Relaxed structures from a DFT study of Sn substituting for Al at the Σ3 (112)[1-10] symmetric tilt grain boundary in CsCl-type RuAl

They can include metastable forms and reference structures, such as a clean host or a free molecule. Learned potentials proposed many of the starting structures, and made any amorphous part.

A bicrystal and its third vector (Al87Ru88Sn), relaxed in r2SCAN:
176
Lattice="8.4373 5.1668 0 -8.4373 5.1668 0 0.0001 0.0001 27.1138" pbc="T T T"
Al 1.054 0.95 0
Ru -3.165 3.515 0
Ru 1.054 3.515 0
Ru 5.272 3.515 0
Al -3.165 6.117 0
Al 1.054 6.117 0
Al 5.273 6.117 0
Ru 1.054 8.682 0
Ru -5.274 5.133 1.255
Ru -1.055 5.132 1.255
Ru 3.163 5.133 1.255
Ru 7.382 5.133 1.255
Al -1.056 2.57 1.362
Al 3.163 2.571 1.362
Al -1.056 7.737 1.362
Al 3.163 7.737 1.362
Ru 1.054 1.678 2.456
Al -3.165 4.267 2.517
Al 1.054 4.267 2.517
Al 5.272 4.268 2.518
Ru -3.165 6.846 2.455
Ru 1.054 6.846 2.455
Ru 5.272 6.845 2.456
Al 1.054 9.435 2.518
Al -1.056 0.876 3.746
Ru -5.274 3.454 3.737
Ru -1.056 3.453 3.737
Ru 3.163 3.454 3.737
Al -5.275 6.043 3.746
Al -1.056 6.042 3.743
Al 3.164 6.043 3.746
Ru -1.056 8.62 3.737
Al -3.165 2.572 4.922
Al 1.053 2.572 4.922
Ru -7.384 5.163 4.933
Ru -3.165 5.163 4.93
Ru 1.054 5.163 4.93
Ru 5.273 5.163 4.933
Al -3.165 7.739 4.922
Al 1.054 7.739 4.922
Ru -1.056 1.738 6.169
Al -5.273 4.324 6.169
Al -1.056 4.322 6.169
Al 3.162 4.324 6.169
Ru -5.275 6.906 6.169
Ru -1.056 6.904 6.162
Ru 3.164 6.906 6.169
Al -1.056 9.488 6.169
Al 1.054 0.852 7.368
Ru -3.165 3.436 7.368
Ru 1.053 3.436 7.368
Ru 5.269 3.437 7.367
Al -3.164 6.018 7.361
Al 1.053 6.018 7.361
Al 5.272 6.019 7.367
Ru 1.057 8.604 7.367
Al -1.056 2.601 8.616
Al 3.162 2.602 8.615
Ru -5.271 5.177 8.602
Ru -1.056 5.176 8.602
Ru 3.16 5.177 8.602
Ru 7.382 5.175 8.602
Al -1.056 7.763 8.595
Al 3.164 7.769 8.615
Ru 1.056 1.723 9.799
Al -3.162 4.299 9.794
Al 1.051 4.299 9.794
Al 5.267 4.3 9.793
Ru -3.162 6.884 9.791
Ru 1.051 6.884 9.791
Ru 5.27 6.89 9.799
Al 1.059 9.467 9.793
Al -1.056 0.913 11.013
Al -5.261 6.08 11.017
Al -1.056 6.06 11.024
Al 3.15 6.08 11.017
Ru -1.056 8.636 11.041
Ru -5.264 3.498 11.082
Ru -1.056 3.497 11.084
Ru 3.153 3.498 11.082
Al -3.162 2.606 12.186
Al 1.051 2.606 12.187
Al -3.188 7.753 12.165
Al 1.077 7.753 12.165
Ru -7.338 5.221 12.253
Ru -3.169 5.205 12.295
Ru 1.058 5.205 12.295
Ru 5.226 5.221 12.253
Ru -1.056 1.729 13.557
Al -5.281 4.22 13.556
Al -1.056 4.237 13.557
Al 3.17 4.22 13.556
Ru -5.275 6.823 13.557
Ru -1.056 6.786 13.557
Ru 3.164 6.823 13.557
Sn -1.056 9.421 13.556
Ru -3.169 5.205 14.818
Ru 1.058 5.205 14.818
Al -3.162 2.606 14.926
Al 1.051 2.606 14.926
Ru -7.338 5.221 14.86
Ru 5.226 5.221 14.861
Al -3.188 7.753 14.948
Al 1.077 7.753 14.948
Ru -5.264 3.497 16.031
Ru -1.056 3.496 16.029
Ru 3.153 3.497 16.031
Al -1.056 0.912 16.1
Al -5.261 6.079 16.097
Al -1.056 6.06 16.089
Al 3.15 6.079 16.097
Ru -1.056 8.636 16.071
Ru 1.056 1.723 17.314
Al -3.162 4.298 17.319
Al 1.051 4.298 17.319
Al 5.267 4.3 17.32
Ru -3.162 6.884 17.322
Ru 1.051 6.884 17.322
Ru 5.27 6.889 17.314
Al 1.059 9.466 17.32
Al -1.056 2.6 18.497
Al 3.162 2.602 18.498
Ru -5.271 5.176 18.511
Ru -1.056 5.175 18.511
Ru 3.16 5.176 18.511
Ru 7.382 5.175 18.511
Al -1.056 7.763 18.517
Al 3.164 7.768 18.498
Al 1.054 0.851 19.745
Ru -3.164 3.435 19.745
Ru 1.053 3.435 19.745
Ru 5.269 3.437 19.746
Al 5.272 6.018 19.745
Ru 1.057 8.604 19.746
Al -3.164 6.017 19.752
Al 1.053 6.017 19.752
Ru -1.055 1.738 20.944
Al -5.273 4.324 20.944
Al -1.055 4.322 20.944
Al 3.162 4.324 20.945
Ru -5.275 6.906 20.944
Ru 3.164 6.906 20.944
Al -1.055 9.488 20.944
Ru -1.055 6.903 20.951
Al -3.164 2.572 22.191
Al 1.054 2.572 22.191
Ru -7.383 5.163 22.18
Ru -3.165 5.163 22.183
Ru 1.054 5.163 22.183
Ru 5.273 5.163 22.18
Al -3.165 7.739 22.191
Al 1.054 7.739 22.191
Al -1.055 0.876 23.367
Ru -5.274 3.454 23.376
Ru -1.055 3.453 23.375
Ru 3.163 3.454 23.376
Al -5.274 6.043 23.367
Al -1.055 6.042 23.37
Al 3.164 6.043 23.367
Ru -1.055 8.62 23.376
Al -3.165 4.267 24.596
Al 1.054 4.267 24.596
Al 5.273 4.268 24.595
Al 1.054 9.434 24.595
Ru 1.054 1.678 24.657
Ru -3.165 6.845 24.658
Ru 1.054 6.845 24.658
Ru 5.273 6.845 24.657
Al -1.055 2.57 25.751
Al 3.163 2.571 25.751
Al -1.055 7.737 25.751
Al 3.163 7.737 25.751
Ru -5.274 5.133 25.858
Ru -1.055 5.132 25.858
Ru 3.163 5.133 25.858
Ru 7.382 5.133 25.858

A bicrystal and its third vector (Al43Ru44Sn), relaxed in r2SCAN:
88
Lattice="4.2186 5.1668 0.0001 -4.2186 5.1668 0.0001 0 0.0003 27.152" pbc="T T T"
Ru 1.054 3.517 0.001
Al -3.164 6.12 0.001
Al 1.054 6.12 0.001
Ru 1.054 8.683 0.001
Ru -1.055 5.137 1.256
Ru 3.164 5.137 1.256
Al -1.055 2.574 1.363
Al -1.055 7.741 1.363
Ru 1.054 1.681 2.457
Al -3.164 4.269 2.517
Al 1.054 4.269 2.517
Ru 1.055 6.847 2.457
Ru -1.055 3.455 3.738
Al -1.055 6.044 3.744
Al 3.164 6.045 3.746
Ru -1.055 8.622 3.739
Al 1.054 2.573 4.922
Ru -3.165 5.164 4.931
Ru 1.055 5.164 4.931
Al 1.055 7.74 4.922
Ru -1.055 1.739 6.169
Al -1.055 4.324 6.168
Al 3.164 4.323 6.17
Ru -1.055 6.905 6.166
Ru 1.053 3.435 7.368
Al -3.165 6.016 7.363
Al 1.055 6.016 7.363
Ru 1.056 8.602 7.369
Al -1.055 2.597 8.616
Ru -1.055 5.172 8.599
Ru 3.164 5.171 8.604
Al -1.055 7.761 8.601
Ru 1.055 1.716 9.792
Al -3.163 4.297 9.798
Al 1.053 4.297 9.798
Ru 1.054 6.883 9.792
Al -1.055 6.069 11.016
Al 3.163 6.075 11.02
Ru -1.055 3.492 11.077
Ru -1.055 8.637 11.051
Al 1.03 2.583 12.177
Al 1.079 7.75 12.177
Ru -3.123 5.211 12.267
Ru 1.013 5.211 12.269
Ru -1.055 1.724 13.577
Al -1.056 4.225 13.577
Sn 3.165 4.243 13.577
Ru -1.055 6.773 13.577
Ru -3.123 5.21 14.888
Ru 1.013 5.21 14.886
Al 1.029 2.582 14.977
Al 1.079 7.749 14.977
Ru -1.055 3.492 16.078
Al -1.055 6.069 16.138
Al 3.163 6.074 16.135
Ru -1.055 8.637 16.103
Ru 1.055 1.715 17.363
Al -3.163 4.296 17.356
Al 1.053 4.296 17.357
Ru 1.054 6.882 17.363
Al -1.055 2.596 18.539
Ru -1.055 5.171 18.555
Ru 3.164 5.17 18.551
Al -1.055 7.76 18.553
Ru 1.053 3.434 19.786
Al -3.165 6.015 19.792
Al 1.055 6.015 19.791
Ru 1.056 8.601 19.786
Ru -1.055 1.738 20.985
Al -1.055 4.323 20.986
Al 3.164 4.322 20.984
Ru -1.055 6.904 20.989
Al 1.054 2.572 22.233
Ru -3.165 5.163 22.224
Ru 1.055 5.163 22.224
Al 1.055 7.739 22.233
Ru -1.055 3.454 23.416
Al -1.055 6.043 23.411
Al 3.164 6.044 23.409
Ru -1.055 8.621 23.416
Al -3.164 4.269 24.637
Al 1.054 4.269 24.637
Ru 1.054 1.68 24.698
Ru 1.054 6.847 24.698
Al -1.055 2.573 25.792
Al -1.055 7.74 25.792
Ru -1.055 5.136 25.899
Ru 3.164 5.136 25.899

A bicrystal and its third vector (Al21Ru22Sn), relaxed in r2SCAN:
44
Lattice="4.2186 0 0 0 5.1668 0.0003 0 0.0015 27.2448" pbc="T T T"
Al 1.055 0.949 0
Ru 1.054 3.514 -0.001
Ru 3.164 5.138 1.257
Al 3.164 2.576 1.362
Ru 1.054 1.683 2.455
Al 1.055 4.271 2.515
Al 3.164 0.881 3.744
Ru 3.164 3.458 3.737
Al 1.054 2.576 4.922
Ru 1.054 5.166 4.93
Ru 3.164 1.742 6.167
Al 3.164 4.326 6.167
Al 1.055 0.854 7.36
Ru 1.054 3.439 7.371
Ru 3.164 0.005 8.598
Al 3.164 2.597 8.608
Ru 1.054 1.717 9.786
Al 1.055 4.3 9.806
Al 3.164 0.909 11.019
Ru 3.164 3.475 11.057
Ru 1.054 0.058 12.247
Al 1.055 2.57 12.182
Ru 3.164 1.691 13.622
Sn 3.163 4.265 13.622
Ru 1.054 0.058 14.997
Al 1.055 2.57 15.062
Al 3.163 0.908 16.226
Ru 3.164 3.474 16.188
Al 1.055 4.299 17.438
Ru 1.054 1.717 17.459
Ru 3.164 0.005 18.647
Al 3.164 2.596 18.637
Al 1.054 0.853 19.884
Ru 1.054 3.439 19.873
Ru 3.164 1.742 21.077
Al 3.164 4.326 21.078
Al 1.054 2.576 22.323
Ru 1.054 5.166 22.315
Al 3.164 0.88 23.501
Ru 3.164 3.457 23.507
Al 1.055 4.271 24.729
Ru 1.054 1.683 24.789
Al 3.164 2.575 25.883
Ru 3.164 5.137 25.988
